Relaxed structures from a DFT study of the Si-terminated fluorite NiSi2(111) / 7 atomic planes of Ti-terminated rock-salt TiN(111) / Si-terminated fluorite NiSi2(111) junction

They can include metastable forms and reference structures, such as a clean host or a free molecule. Learned potentials proposed many of the starting structures, and made any amorphous part.

The stack (N36Ni57Si114Ti48), relaxed in r2SCAN under constraints:
255
Lattice="10.1732 0 0 -5.0866 8.8102 0 0 0 47" pbc="T T F"
Si 9.825 0.317 6.5
Si 6.192 1.576 6.5
Si 2.558 2.835 6.5
Si -1.075 4.093 6.5
Si 5.465 5.352 6.5
Si 1.832 6.611 6.5
Si -1.802 7.869 6.5
Ni 4.012 1.157 7.261
Ni 0.378 2.415 7.261
Ni 6.918 3.674 7.261
Ni 3.285 4.932 7.261
Ni -0.348 6.191 7.261
Ni -3.982 7.45 7.261
Ni 2.558 8.708 7.261
Si 1.832 0.737 8.022
Si 8.372 1.996 8.022
Si 4.738 3.254 8.022
Si 1.105 4.513 8.022
Si -2.528 5.771 8.022
Si 4.012 7.03 8.022
Si 0.378 8.289 8.022
Si 4.012 1.157 9.59
Si 0.378 2.415 9.59
Si 6.918 3.674 9.59
Si 3.285 4.932 9.59
Si -0.348 6.191 9.59
Si -3.982 7.45 9.59
Si 2.558 8.708 9.59
Ni 1.832 0.737 10.351
Ni 8.372 1.996 10.351
Ni 4.738 3.254 10.351
Ni 1.105 4.513 10.351
Ni -2.528 5.771 10.351
Ni 4.012 7.03 10.351
Ni 0.378 8.289 10.351
Si 9.825 0.317 11.112
Si 6.192 1.576 11.112
Si 2.558 2.835 11.112
Si -1.075 4.093 11.112
Si 5.465 5.352 11.112
Si 1.832 6.611 11.112
Si -1.802 7.869 11.112
Si 1.82 0.759 12.683
Si 8.367 1.997 12.67
Si 4.733 3.234 12.682
Si 1.123 4.515 12.686
Si -2.522 5.775 12.69
Si 4.012 7.025 12.677
Si 0.401 8.294 12.669
Ni 9.79 0.33 13.442
Ni -1.051 4.08 13.426
Ni 5.448 5.314 13.436
Ni -1.777 7.917 13.399
Ni 6.203 1.559 13.466
Ni 2.556 2.842 13.47
Ni 1.854 6.615 13.455
Si -0.347 6.203 14.139
Si -3.97 7.45 14.091
Si 6.938 3.666 14.193
Si 4.016 1.19 14.265
Si 0.39 2.405 14.258
Si 3.271 4.928 14.3
Si 2.555 8.693 14.285
Si -1.052 4.093 15.75
Si -1.794 7.916 15.715
Si 9.808 0.301 15.779
Si 6.211 1.569 15.803
Si 5.473 5.341 15.762
Si 1.828 6.605 15.811
Si 2.549 2.847 15.852
Ni -3.96 7.436 16.317
Ni -0.404 6.226 16.387
Ni 7.005 3.666 16.485
Ni 4.05 1.238 16.602
Ni 0.387 2.36 16.588
Ni 3.245 4.946 16.658
Ni 2.524 8.667 16.654
Si 8.387 1.916 17.209
Si 0.905 4.555 17.232
Si 0.286 8.27 17.239
Si 1.917 0.546 17.271
Si 4.909 3.405 17.251
Si -2.57 5.824 17.255
Si 4.132 7.088 17.261
Ti 6.58 1.512 19.199
Ti -3.647 7.399 19.227
Ti 4.008 0.101 19.346
Ti 9.05 0.077 19.288
Ti -1.023 3.001 19.344
Ti 6.585 4.415 19.316
Ti -1.008 5.961 19.308
Ti 1.507 7.442 19.323
Ti 1.439 1.551 19.449
Ti 4.007 5.894 19.429
Ti 4.01 2.974 19.453
Ti 1.521 4.471 19.545
N -1.921 7.405 20.432
N 0.611 0.057 20.466
N 5.723 0.064 20.496
N 8.25 1.541 20.503
N 5.721 2.975 20.511
N -1.89 4.482 20.461
N 5.731 5.914 20.453
N 0.651 5.953 20.525
N 3.188 7.404 20.517
N 3.147 1.518 20.55
N 0.623 3.025 20.579
N 3.206 4.444 20.601
Ti 2.332 0.035 21.703
Ti 7.412 0.061 21.707
Ti -0.211 1.534 21.738
Ti 4.877 1.52 21.73
Ti 7.415 3.008 21.691
Ti 4.883 4.473 21.749
Ti -2.755 5.937 21.668
Ti -0.22 7.39 21.706
Ti 4.887 7.412 21.689
Ti 2.332 2.994 21.805
Ti -0.24 4.468 21.772
Ti 2.327 5.944 21.781
N 4.015 0.065 22.983
N 9.101 0.054 22.968
N 1.471 1.536 23.01
N 6.575 1.532 22.978
N -1.05 2.998 23.008
N 4.03 3.003 23.019
N 6.601 4.46 22.984
N -1.056 5.935 22.998
N 4.024 5.928 23.002
N -3.602 7.388 22.959
N 1.46 7.405 22.998
N 1.473 4.475 23.059
Ti 5.711 0.05 24.238
Ti 0.642 0.074 24.199
Ti 8.275 1.549 24.232
Ti 5.715 2.994 24.24
Ti 5.717 5.908 24.21
Ti -1.893 7.387 24.218
Ti 3.164 7.396 24.237
Ti 3.158 1.542 24.274
Ti -1.881 4.458 24.286
Ti 3.17 4.463 24.337
Ti 0.634 5.937 24.328
Ti 0.642 3.021 24.35
N 2.336 0.057 25.424
N 7.398 0.071 25.411
N 4.838 1.558 25.425
N -2.739 5.881 25.443
N 4.872 7.404 25.364
N -0.181 1.539 25.488
N 7.452 2.989 25.478
N 4.868 4.449 25.489
N 2.317 5.953 25.549
N -0.248 7.393 25.51
N 2.339 3.015 25.577
N -0.2 4.466 25.602
Ti -3.602 7.374 26.439
Ti 9.12 0.053 26.535
Ti 6.535 1.537 26.541
Ti 4.023 0.091 26.597
Ti 6.557 4.434 26.595
Ti 4.062 5.996 26.623
Ti 1.504 1.488 26.676
Ti 4.057 2.989 26.737
Ti 1.459 7.445 26.663
Ti -1.065 2.946 26.783
Ti 1.491 4.487 26.814
Ti -1.108 5.938 26.793
Si 7.994 1.138 28.52
Si 3.19 7.575 28.534
Si -2.203 7.653 28.519
Si -4.506 8.397 28.513
Ni 6.32 5.92 28.611
Si 5.081 1.366 28.802
Si -2.261 4.106 28.838
Si 1.06 2.773 28.897
Si 3.971 4.999 28.927
Si 0.561 6.266 28.899
Ni 2.701 0.995 29.5
Ni 5.582 3.513 29.691
Ni 1.299 8.458 29.749
Ni -1.018 2.405 29.939
Ni 1.895 4.681 29.931
Ni -1.563 6.044 29.93
Ni 4.727 7.086 30.113
Si 3.401 3.026 30.446
Si -0.882 8.188 30.526
Si 0.446 0.695 30.599
Si 6.985 1.874 30.604
Si -0.238 4.378 30.674
Si 2.584 6.723 30.742
Si 6.347 5.586 30.774
Si 2.667 0.966 31.933
Si 5.558 3.498 32.056
Si 1.245 8.51 32.087
Si -0.994 2.275 32.196
Si 1.914 4.703 32.2
Si -1.67 6.012 32.187
Si 4.834 7.232 32.298
Ni 0.497 0.564 32.927
Ni 6.997 1.801 32.922
Ni 3.402 3.031 32.863
Ni -0.963 8.142 32.879
Ni -0.247 4.335 33.008
Ni 6.319 5.543 33.023
Ni 2.629 6.826 33.02
Si 8.472 0.134 33.695
Si 4.834 1.39 33.707
Si 1.23 2.641 33.701
Si 7.756 3.876 33.728
Si 4.109 5.125 33.704
Si 0.457 6.44 33.715
Si -3.129 7.697 33.697
Si 0.489 0.542 35.277
Si 7.028 1.801 35.277
Si 3.395 3.06 35.277
Si -0.238 4.318 35.277
Si 6.302 5.577 35.277
Si 2.669 6.835 35.277
Si -0.965 8.094 35.277
Ni 8.482 0.123 36.038
Ni 4.849 1.381 36.038
Ni 1.215 2.64 36.038
Ni 7.755 3.899 36.038
Ni 4.122 5.157 36.038
Ni 0.489 6.416 36.038
Ni -3.145 7.674 36.038
Si 2.669 0.962 36.799
Si -0.965 2.22 36.799
Si 5.575 3.479 36.799
Si 1.942 4.738 36.799
Si -1.691 5.996 36.799
Si 4.849 7.255 36.799
Si 1.215 8.514 36.799
Si 8.482 0.123 38.367
Si 4.849 1.381 38.367
Si 1.215 2.64 38.367
Si 7.755 3.899 38.367
Si 4.122 5.157 38.367
Si 0.489 6.416 38.367
Si -3.145 7.674 38.367
Ni 2.669 0.962 39.128
Ni -0.965 2.22 39.128
Ni 5.575 3.479 39.128
Ni 1.942 4.738 39.128
Ni -1.691 5.996 39.128
Ni 4.849 7.255 39.128
Ni 1.215 8.514 39.128
Si 0.489 0.542 39.889
Si 7.028 1.801 39.889
Si 3.395 3.06 39.889
Si -0.238 4.318 39.889
Si 6.302 5.577 39.889
Si 2.669 6.835 39.889
Si -0.965 8.094 39.889

The stack (N36Ni58Si116Ti48), relaxed in r2SCAN under constraints:
258
Lattice="10.1732 0 0 -5.0866 8.8102 0 0 0 47" pbc="T T F"
Si 2.18 0.42 6.5
Si 8.72 1.678 6.5
Si 5.087 2.937 6.5
Si 1.453 4.195 6.5
Si -2.18 5.454 6.5
Si 4.36 6.713 6.5
Si 0.727 7.971 6.5
Ni 0 0 7.261
Ni 6.54 1.259 7.261
Ni 2.907 2.517 7.261
Ni -0.727 3.776 7.261
Ni 5.813 5.034 7.261
Ni 2.18 6.293 7.261
Ni -1.453 7.552 7.261
Si 4.36 0.839 8.022
Si 0.727 2.098 8.022
Si 7.267 3.356 8.022
Si 3.633 4.615 8.022
Si 0 5.873 8.022
Si -3.633 7.132 8.022
Si 2.907 8.391 8.022
Si 0 0 9.59
Si 6.54 1.259 9.59
Si 2.907 2.517 9.59
Si -0.727 3.776 9.59
Si 5.813 5.034 9.59
Si 2.18 6.293 9.59
Si -1.453 7.552 9.59
Ni 4.36 0.839 10.351
Ni 0.727 2.098 10.351
Ni 7.267 3.356 10.351
Ni 3.633 4.615 10.351
Ni 0 5.873 10.351
Ni -3.633 7.132 10.351
Ni 2.907 8.391 10.351
Si 2.18 0.42 11.112
Si 8.72 1.678 11.112
Si 5.087 2.937 11.112
Si 1.453 4.195 11.112
Si -2.18 5.454 11.112
Si 4.36 6.713 11.112
Si 0.727 7.971 11.112
Si 4.378 0.807 12.682
Si 0.755 2.117 12.683
Si 7.244 3.392 12.673
Si 3.614 4.587 12.701
Si 0.022 5.865 12.681
Si -3.637 7.136 12.697
Si 2.912 8.424 12.679
Ni 2.211 0.416 13.421
Ni 8.721 1.782 13.372
Ni -2.167 5.486 13.426
Ni 4.328 6.706 13.392
Ni 0.769 7.941 13.411
Ni 5.075 2.878 13.452
Ni 1.44 4.183 13.515
Si -0.004 0.027 14.081
Si 5.802 5.032 14.15
Si -1.413 7.564 14.25
Si 6.596 1.225 14.347
Si -0.755 3.875 14.333
Si 2.875 2.466 14.385
Si 2.217 6.227 14.381
Si 8.878 1.878 15.66
Si 0.834 7.842 15.69
Si 2.134 0.312 15.792
Si 5.038 2.907 15.766
Si -2.198 5.527 15.815
Si 4.386 6.707 15.752
Si 1.392 4.128 15.881
Ni 10.023 0.082 16.268
Ni 5.797 5.006 16.34
Ni 7.223 0.742 16.541
Ni -1.305 7.528 16.505
Ni 2.735 2.34 16.705
Ni -0.8 3.89 16.724
Ni 2.246 6.09 16.744
Si 0.559 2.153 17.724
Si 0.034 5.786 17.784
Ni 0.848 7.917 17.933
Si 3.186 7.945 17.916
Si 3.5 0.484 18.044
Ni 4.887 3.356 17.973
Si 8.255 2.244 18.065
Si 2.693 4.182 18.081
Si 7.133 4.419 18.055
Si 4.46 5.764 18.063
Si 5.905 1.388 18.195
Si -2.63 7.047 18.185
Si -4.607 8.485 18.264
Ti -0.707 4.35 20.004
Ti 1.83 5.857 20.002
Ti -0.607 1.404 20.135
Ti 1.866 2.889 20.129
Ti -0.684 7.3 20.112
Ti 4.42 1.46 20.218
Ti 6.913 2.899 20.156
Ti 4.369 4.395 20.247
Ti -3.228 5.821 20.238
Ti 4.402 7.299 20.193
Ti -3.148 8.746 20.219
Ti 1.893 8.788 20.187
N 7.816 1.436 21.33
N 0.171 2.914 21.284
N -2.342 4.357 21.337
N 2.685 4.384 21.342
N 0.169 5.82 21.272
N 2.702 7.296 21.323
N 0.173 8.772 21.314
N 2.718 1.445 21.361
N 5.251 2.916 21.377
N 5.254 5.845 21.398
N -2.352 7.293 21.391
N -4.902 8.763 21.397
Ti 1.032 1.439 22.55
Ti -1.516 2.89 22.516
Ti 1.016 4.368 22.493
Ti -1.505 5.827 22.517
Ti 1.027 7.312 22.525
Ti 6.106 1.425 22.567
Ti 3.553 2.902 22.58
Ti 6.1 4.363 22.562
Ti 3.545 5.855 22.565
Ti -4.065 7.31 22.587
Ti -1.502 8.771 22.573
Ti 3.562 8.779 22.57
N -0.678 1.432 23.814
N 4.41 1.429 23.832
N 1.866 2.911 23.818
N 6.956 2.883 23.803
N -0.659 4.358 23.782
N 4.4 4.371 23.827
N -3.212 5.839 23.798
N 1.872 5.838 23.808
N -0.657 7.303 23.798
N 4.399 7.314 23.83
N -3.219 8.793 23.827
N 1.868 8.755 23.824
Ti -2.362 4.357 25.021
Ti 0.188 5.843 25.047
Ti 2.714 1.431 25.101
Ti 7.8 1.407 25.09
Ti 0.179 2.889 25.073
Ti 5.26 2.897 25.085
Ti 2.71 4.376 25.112
Ti 5.228 5.842 25.079
Ti -2.36 7.318 25.052
Ti 2.715 7.311 25.137
Ti -4.922 8.766 25.106
Ti 0.193 8.784 25.111
N 6.097 4.392 26.247
N -1.49 5.813 26.215
N 1.027 1.437 26.315
N 6.088 1.425 26.342
N -1.551 2.88 26.258
N 3.55 2.915 26.31
N 1.019 4.346 26.294
N -4.045 7.328 26.3
N 1.03 7.283 26.35
N -1.504 8.781 26.294
N 3.575 5.853 26.355
N 3.551 8.774 26.377
Ti -0.689 4.342 27.348
Ti -3.176 5.84 27.28
Ti 6.917 2.917 27.365
Ti -0.688 7.263 27.379
Ti 1.897 0.007 27.481
Ti 4.352 1.445 27.527
Ti -0.69 1.469 27.457
Ti 4.446 4.372 27.476
Ti 1.883 5.786 27.489
Ti 4.464 7.334 27.517
Ti 1.881 2.885 27.608
Ti 1.829 8.767 27.575
Si 7.374 1.893 29.54
Si 0.648 0.797 29.565
Si 3.674 3.266 29.604
Si 0.198 4.757 29.556
Si 6.353 5.902 29.582
Si 2.888 7.181 29.558
Si -0.596 8.442 29.554
Ni -1.474 6.296 30.147
Ni 2.887 1.21 30.155
Ni -0.667 2.59 30.204
Ni 5.844 3.708 30.23
Ni 2.293 5.015 30.32
Ni 5.049 7.573 30.438
Ni 1.492 8.788 30.493
Si 5.087 1.65 31.035
Si 1.491 2.92 31.005
Si -2.168 4.197 30.96
Si 0.756 6.69 31.047
Si -2.889 7.956 31.001
Si 8.746 0.456 31.099
Si 4.403 5.441 31.069
Si 2.921 1.233 32.526
Si -0.702 2.542 32.543
Si -1.447 6.279 32.509
Si 5.846 3.755 32.558
Si 2.222 5.015 32.614
Si 5.107 7.552 32.681
Si 1.484 8.802 32.72
Ni 1.484 2.91 33.344
Ni -2.161 4.193 33.342
Ni 8.762 0.46 33.413
Ni 5.07 1.68 33.369
Ni 4.403 5.427 33.39
Ni 0.731 6.663 33.373
Ni -2.863 7.964 33.358
Si 0.769 0.834 34.142
Si 7.274 2.11 34.129
Si 3.647 3.345 34.143
Si 0.014 4.584 34.129
Si 6.578 5.865 34.126
Si 2.932 7.124 34.121
Si -0.705 8.373 34.135
Si 8.74 0.41 35.7
Si 5.107 1.668 35.7
Si 1.473 2.927 35.7
Si -2.16 4.186 35.7
Si 4.38 5.444 35.7
Si 0.747 6.703 35.7
Si -2.887 7.962 35.7
Ni 0.747 0.829 36.461
Ni 7.287 2.088 36.461
Ni 3.653 3.347 36.461
Ni 0.02 4.605 36.461
Ni 6.56 5.864 36.461
Ni 2.927 7.122 36.461
Ni -0.707 8.381 36.461
Si 2.927 1.249 37.222
Si -0.707 2.508 37.222
Si 5.833 3.766 37.222
Si 2.2 5.025 37.222
Si -1.433 6.283 37.222
Si 5.107 7.542 37.222
Si 1.473 8.801 37.222
Si 0.747 0.829 38.79
Si 7.287 2.088 38.79
Si 3.653 3.347 38.79
Si 0.02 4.605 38.79
Si 6.56 5.864 38.79
Si 2.927 7.122 38.79
Si -0.707 8.381 38.79
Ni 2.927 1.249 39.551
Ni -0.707 2.508 39.551
Ni 5.833 3.766 39.551
Ni 2.2 5.025 39.551
Ni -1.433 6.283 39.551
Ni 5.107 7.542 39.551
Ni 1.473 8.801 39.551
Si 8.74 0.41 40.312
Si 5.107 1.668 40.312
Si 1.473 2.927 40.312
Si -2.16 4.186 40.312
Si 4.38 5.444 40.312
Si 0.747 6.703 40.312
Si -2.887 7.962 40.312

The stack (N36Ni56Si112Ti48), relaxed in r2SCAN under constraints:
252
Lattice="10.1732 0 0 -5.0866 8.8102 0 0 0 47" pbc="T T F"
Si 2.18 0.42 6.5
Si 8.72 1.678 6.5
Si 5.087 2.937 6.5
Si 1.453 4.195 6.5
Si -2.18 5.454 6.5
Si 4.36 6.713 6.5
Si 0.727 7.971 6.5
Ni 0 0 7.261
Ni 6.54 1.259 7.261
Ni 2.907 2.517 7.261
Ni -0.727 3.776 7.261
Ni 5.813 5.034 7.261
Ni 2.18 6.293 7.261
Ni -1.453 7.552 7.261
Si 4.36 0.839 8.022
Si 0.727 2.098 8.022
Si 7.267 3.356 8.022
Si 3.633 4.615 8.022
Si 0 5.873 8.022
Si -3.633 7.132 8.022
Si 2.907 8.391 8.022
Si 0 0 9.59
Si 6.54 1.259 9.59
Si 2.907 2.517 9.59
Si -0.727 3.776 9.59
Si 5.813 5.034 9.59
Si 2.18 6.293 9.59
Si -1.453 7.552 9.59
Ni 4.36 0.839 10.351
Ni 0.727 2.098 10.351
Ni 7.267 3.356 10.351
Ni 3.633 4.615 10.351
Ni 0 5.873 10.351
Ni -3.633 7.132 10.351
Ni 2.907 8.391 10.351
Si 2.18 0.42 11.112
Si 8.72 1.678 11.112
Si 5.087 2.937 11.112
Si 1.453 4.195 11.112
Si -2.18 5.454 11.112
Si 4.36 6.713 11.112
Si 0.727 7.971 11.112
Si 4.381 0.841 12.692
Si 0.716 2.084 12.673
Si 7.274 3.333 12.672
Si 3.659 4.599 12.677
Si 0.007 5.884 12.681
Si -3.626 7.112 12.69
Si 2.923 8.384 12.679
Ni 2.177 0.438 13.423
Ni 1.455 4.191 13.37
Ni -2.164 5.408 13.436
Ni 4.358 6.686 13.444
Ni 8.717 1.66 13.459
Ni 5.12 2.933 13.483
Ni 0.763 7.984 13.454
Si -1.449 7.536 14.118
Si 2.934 2.502 14.221
Si -0.717 3.747 14.242
Si 2.196 6.296 14.25
Si 5.089 8.787 14.194
Si 6.555 1.25 14.291
Si 5.841 5.028 14.304
Si 1.469 4.169 15.563
Si 2.192 0.385 15.766
Si 8.736 1.613 15.821
Si 5.153 2.987 15.844
Si -2.257 5.372 15.805
Si 4.468 6.581 15.807
Si 0.731 7.948 15.808
Ni -1.474 7.485 16.349
Ni 2.983 2.461 16.534
Ni 5.083 8.707 16.478
Ni -0.7 3.667 16.578
Ni 2.195 6.315 16.586
Ni 6.537 1.273 16.662
Si 3.988 4.684 17.238
Si 4.35 0.713 17.262
Si 0.83 1.852 17.337
Si 7.273 3.425 17.259
Si -0.168 5.874 17.312
Si -3.585 7.08 17.264
Si 2.867 8.4 17.264
Ni 1.563 4.172 17.671
Ti 8.409 1.361 19.269
Ti -1.728 7.233 19.29
Ti 0.809 8.723 19.33
Ti 3.293 1.367 19.449
Ti 5.877 2.815 19.353
Ti -1.734 4.3 19.407
Ti 5.874 5.717 19.369
Ti 3.337 7.2 19.428
Ti -4.319 8.69 19.371
Ti 0.772 2.825 19.594
Ti 3.302 4.279 19.571
Ti 0.819 5.754 19.563
N 6.734 1.352 20.512
N -3.448 7.21 20.54
N -0.91 8.697 20.544
N 4.169 8.695 20.535
N 1.616 1.328 20.622
N -0.941 2.822 20.58
N 4.182 2.801 20.576
N 6.734 4.267 20.556
N 4.197 5.745 20.609
N -0.91 5.77 20.602
N 1.658 7.253 20.575
N 1.623 4.293 20.719
Ti -0.08 1.341 21.809
Ti 5.033 1.354 21.756
Ti 7.575 2.805 21.772
Ti 5.039 4.273 21.8
Ti -2.603 5.762 21.772
Ti -0.063 7.237 21.779
Ti 5.027 7.216 21.79
Ti -2.614 8.68 21.766
Ti 2.487 8.695 21.763
Ti 2.494 2.816 21.855
Ti -0.076 4.281 21.868
Ti 2.49 5.769 21.861
N 3.334 1.334 23.042
N 5.885 2.815 23.045
N -1.768 7.204 23.039
N 0.803 8.688 23.035
N 8.427 1.353 23.066
N 0.772 2.819 23.098
N -1.773 4.276 23.077
N 3.334 4.301 23.092
N 0.776 5.762 23.091
N 5.875 5.754 23.062
N 3.343 7.243 23.077
N -4.303 8.685 23.059
Ti 1.603 1.348 24.325
Ti 6.733 1.355 24.287
Ti 4.184 2.824 24.297
Ti 6.738 4.297 24.342
Ti -3.452 7.222 24.327
Ti 1.644 7.213 24.338
Ti -0.904 8.677 24.264
Ti -0.914 2.824 24.394
Ti 1.626 4.278 24.381
Ti -0.915 5.736 24.35
Ti 4.18 5.755 24.351
Ti 4.176 8.697 24.352
N 5.053 1.325 25.451
N 5.045 4.291 25.534
N -0.092 7.207 25.521
N -2.617 8.709 25.496
N 2.481 8.671 25.54
N -0.05 1.361 25.603
N 2.502 2.838 25.553
N 7.576 2.794 25.592
N -0.075 4.287 25.634
N -2.624 5.747 25.589
N 2.49 5.762 25.572
N 5.016 7.236 25.559
Ti 3.372 1.352 26.526
Ti 5.86 2.777 26.609
Ti -1.805 7.239 26.635
Ti 0.764 8.678 26.599
Ti 8.432 1.29 26.737
Ti 3.364 4.333 26.722
Ti 0.765 5.792 26.721
Ti -4.268 8.687 26.749
Ti 0.84 2.839 26.773
Ti -1.796 4.27 26.824
Ti 5.821 5.764 26.779
Ti 3.346 7.221 26.854
Si 6.75 0.135 28.824
Si 2.742 1.295 28.834
Si -0.725 2.625 28.808
Si 5.949 3.886 28.805
Si 2.091 5.019 28.813
Si -1.333 6.141 28.791
Si 5.141 7.503 28.856
Ni 5.088 1.713 29.372
Ni 4.343 5.453 29.412
Ni 8.851 0.442 29.543
Ni 0.789 6.809 29.499
Ni -2.87 7.933 29.491
Ni 1.429 2.983 29.693
Ni -2.132 4.219 29.742
Si 3.664 3.375 30.242
Si -0.709 8.43 30.215
Si 0.782 0.859 30.319
Si 7.308 2.111 30.279
Si 6.549 5.882 30.291
Si 2.955 7.154 30.261
Si 0.036 4.681 30.359
Si 5.107 1.696 31.748
Si 4.383 5.459 31.78
Si 0.759 6.763 31.818
Si -2.867 7.98 31.816
Si 8.773 0.432 31.85
Si 1.485 2.965 31.933
Si -2.138 4.217 31.969
Ni 0.776 0.84 32.64
Ni 7.285 2.077 32.614
Ni 3.69 3.378 32.606
Ni 6.534 5.903 32.624
Ni 2.95 7.142 32.598
Ni -0.701 8.423 32.594
Ni 0.052 4.678 32.671
Si 6.564 0.003 33.38
Si 2.953 1.282 33.377
Si -0.692 2.536 33.374
Si 5.847 3.785 33.384
Si 2.235 5.06 33.391
Si -1.435 6.335 33.38
Si 5.111 7.57 33.396
Si 0.757 0.852 34.951
Si 7.297 2.111 34.951
Si 3.664 3.369 34.951
Si 0.03 4.628 34.951
Si 6.57 5.886 34.951
Si 2.937 7.145 34.951
Si -0.696 8.404 34.951
Ni 6.57 0.013 35.712
Ni 2.937 1.272 35.712
Ni -0.696 2.53 35.712
Ni 5.844 3.789 35.712
Ni 2.21 5.047 35.712
Ni -1.423 6.306 35.712
Ni 5.117 7.565 35.712
Si 8.75 0.432 36.473
Si 5.117 1.691 36.473
Si 1.484 2.95 36.473
Si -2.15 4.208 36.473
Si 4.39 5.467 36.473
Si 0.757 6.726 36.473
Si -2.876 7.984 36.473
Si 6.57 0.013 38.041
Si 2.937 1.272 38.041
Si -0.696 2.53 38.041
Si 5.844 3.789 38.041
Si 2.21 5.047 38.041
Si -1.423 6.306 38.041
Si 5.117 7.565 38.041
Ni 8.75 0.432 38.802
Ni 5.117 1.691 38.802
Ni 1.484 2.95 38.802
Ni -2.15 4.208 38.802
Ni 4.39 5.467 38.802
Ni 0.757 6.726 38.802
Ni -2.876 7.984 38.802
Si 0.757 0.852 39.563
Si 7.297 2.111 39.563
Si 3.664 3.369 39.563
Si 0.03 4.628 39.563
Si 6.57 5.886 39.563
Si 2.937 7.145 39.563
Si -0.696 8.404 39.563

One of the parted halves (N36Ni28Si56Ti48), relaxed in r2SCAN with the first 42 atoms held:
168
Lattice="10.1732 0 0 -5.0866 8.8102 0 0 0 47" pbc="T T F"
Si 2.18 0.42 6.5
Si 8.72 1.678 6.5
Si 5.087 2.937 6.5
Si 1.453 4.195 6.5
Si -2.18 5.454 6.5
Si 4.36 6.713 6.5
Si 0.727 7.971 6.5
Ni 0 0 7.261
Ni 6.54 1.259 7.261
Ni 2.907 2.517 7.261
Ni -0.727 3.776 7.261
Ni 5.813 5.034 7.261
Ni 2.18 6.293 7.261
Ni -1.453 7.552 7.261
Si 4.36 0.839 8.022
Si 0.727 2.098 8.022
Si 7.267 3.356 8.022
Si 3.633 4.615 8.022
Si 0 5.873 8.022
Si -3.633 7.132 8.022
Si 2.907 8.391 8.022
Si 0 0 9.59
Si 6.54 1.259 9.59
Si 2.907 2.517 9.59
Si -0.727 3.776 9.59
Si 5.813 5.034 9.59
Si 2.18 6.293 9.59
Si -1.453 7.552 9.59
Ni 4.36 0.839 10.351
Ni 0.727 2.098 10.351
Ni 7.267 3.356 10.351
Ni 3.633 4.615 10.351
Ni 0 5.873 10.351
Ni -3.633 7.132 10.351
Ni 2.907 8.391 10.351
Si 2.18 0.42 11.112
Si 8.72 1.678 11.112
Si 5.087 2.937 11.112
Si 1.453 4.195 11.112
Si -2.18 5.454 11.112
Si 4.36 6.713 11.112
Si 0.727 7.971 11.112
Si 4.36 0.834 12.671
Si 0.718 2.074 12.684
Si 7.293 3.356 12.685
Si 3.637 4.615 12.693
Si -0.002 5.88 12.671
Si -3.62 7.131 12.669
Si 2.897 8.41 12.685
Ni 5.127 2.917 13.421
Ni 1.418 4.173 13.415
Ni 4.37 6.753 13.414
Ni 2.187 0.388 13.455
Ni 8.723 1.675 13.478
Ni -2.153 5.466 13.457
Ni 0.705 7.984 13.455
Si 2.917 2.514 14.127
Si 5.817 5.042 14.135
Si 2.182 6.287 14.118
Si 0.008 0.023 14.286
Si 6.562 1.243 14.294
Si -0.746 3.764 14.291
Si -1.447 7.547 14.289
Si 5.11 2.928 15.744
Si 1.44 4.179 15.735
Si 4.364 6.737 15.733
Si 2.199 0.407 15.798
Si -2.175 5.463 15.802
Si 0.722 7.962 15.803
Si 8.723 1.674 15.871
Ni 2.956 2.527 16.372
Ni 5.776 5.072 16.385
Ni 2.184 6.241 16.357
Ni 0.049 0.055 16.636
Ni 6.569 1.195 16.649
Ni -0.793 3.78 16.643
Ni -1.445 7.537 16.662
Si 4.335 0.85 17.232
Si 0.064 5.872 17.241
Si -3.641 7.11 17.229
Si 0.898 2.281 17.27
Si 7.031 3.417 17.26
Si 3.626 4.609 17.255
Si 2.992 8.15 17.268
Ti 2.754 0.144 19.261
Ti 2.759 3.078 19.283
Ti 5.328 4.628 19.292
Ti -2.315 6.091 19.268
Ti 2.693 6.078 19.274
Ti 0.15 7.543 19.283
Ti 5.336 1.663 19.386
Ti 0.18 4.548 19.383
Ti 5.258 7.57 19.368
Ti 7.804 0.218 19.491
Ti 0.187 1.619 19.477
Ti 7.869 3.124 19.491
N 4.428 0.196 20.515
N 1.902 1.635 20.506
N 4.454 3.142 20.459
N 1.902 4.574 20.454
N 7 4.608 20.514
N -0.64 6.066 20.512
N 4.419 6.066 20.453
N -3.191 7.52 20.51
N 1.872 7.534 20.506
N 9.502 0.168 20.588
N 6.977 1.687 20.596
N -0.617 3.11 20.591
Ti 1.053 0.181 21.749
Ti 3.583 1.665 21.701
Ti 1.066 3.137 21.746
Ti 3.59 4.594 21.673
Ti 1.06 6.064 21.701
Ti 6.129 6.051 21.7
Ti -1.496 7.529 21.717
Ti 3.594 7.505 21.744
Ti 6.127 0.186 21.757
Ti 8.679 1.656 21.798
Ti 6.113 3.133 21.751
Ti -1.491 4.602 21.754
N 2.751 0.188 22.988
N 7.822 0.177 23.019
N 0.214 1.653 23.017
N 5.28 1.66 23
N 2.758 3.127 22.986
N 7.826 3.137 23.019
N 0.207 4.595 22.999
N 5.278 4.606 22.986
N 2.737 6.048 22.985
N -2.348 6.069 22.988
N 0.195 7.521 22.99
N 5.286 7.523 22.997
Ti 4.436 0.191 24.264
Ti 9.523 0.183 24.286
Ti 1.901 1.653 24.271
Ti 6.98 1.66 24.288
Ti -0.642 3.124 24.287
Ti 4.438 3.129 24.262
Ti 1.9 4.592 24.261
Ti 6.983 4.599 24.271
Ti -0.644 6.062 24.265
Ti 4.436 6.058 24.261
Ti -3.192 7.526 24.263
Ti 1.89 7.527 24.272
N 1.05 0.187 25.489
N 6.133 0.186 25.49
N 3.594 1.657 25.487
N 8.678 1.656 25.499
N 1.053 3.124 25.49
N 6.133 3.129 25.491
N -1.496 4.595 25.49
N 3.591 4.593 25.484
N 1.047 6.058 25.487
N 6.132 6.064 25.486
N -1.496 7.53 25.483
N 3.588 7.526 25.49
Ti 2.745 0.186 26.627
Ti 7.829 0.184 26.633
Ti 0.204 1.656 26.633
Ti 5.283 1.654 26.629
Ti 2.744 3.125 26.624
Ti 7.828 3.127 26.633
Ti 0.2 4.597 26.628
Ti 5.286 4.593 26.624
Ti -2.343 6.064 26.628
Ti 2.744 6.061 26.624
Ti 0.198 7.529 26.628
Ti 5.291 7.528 26.628
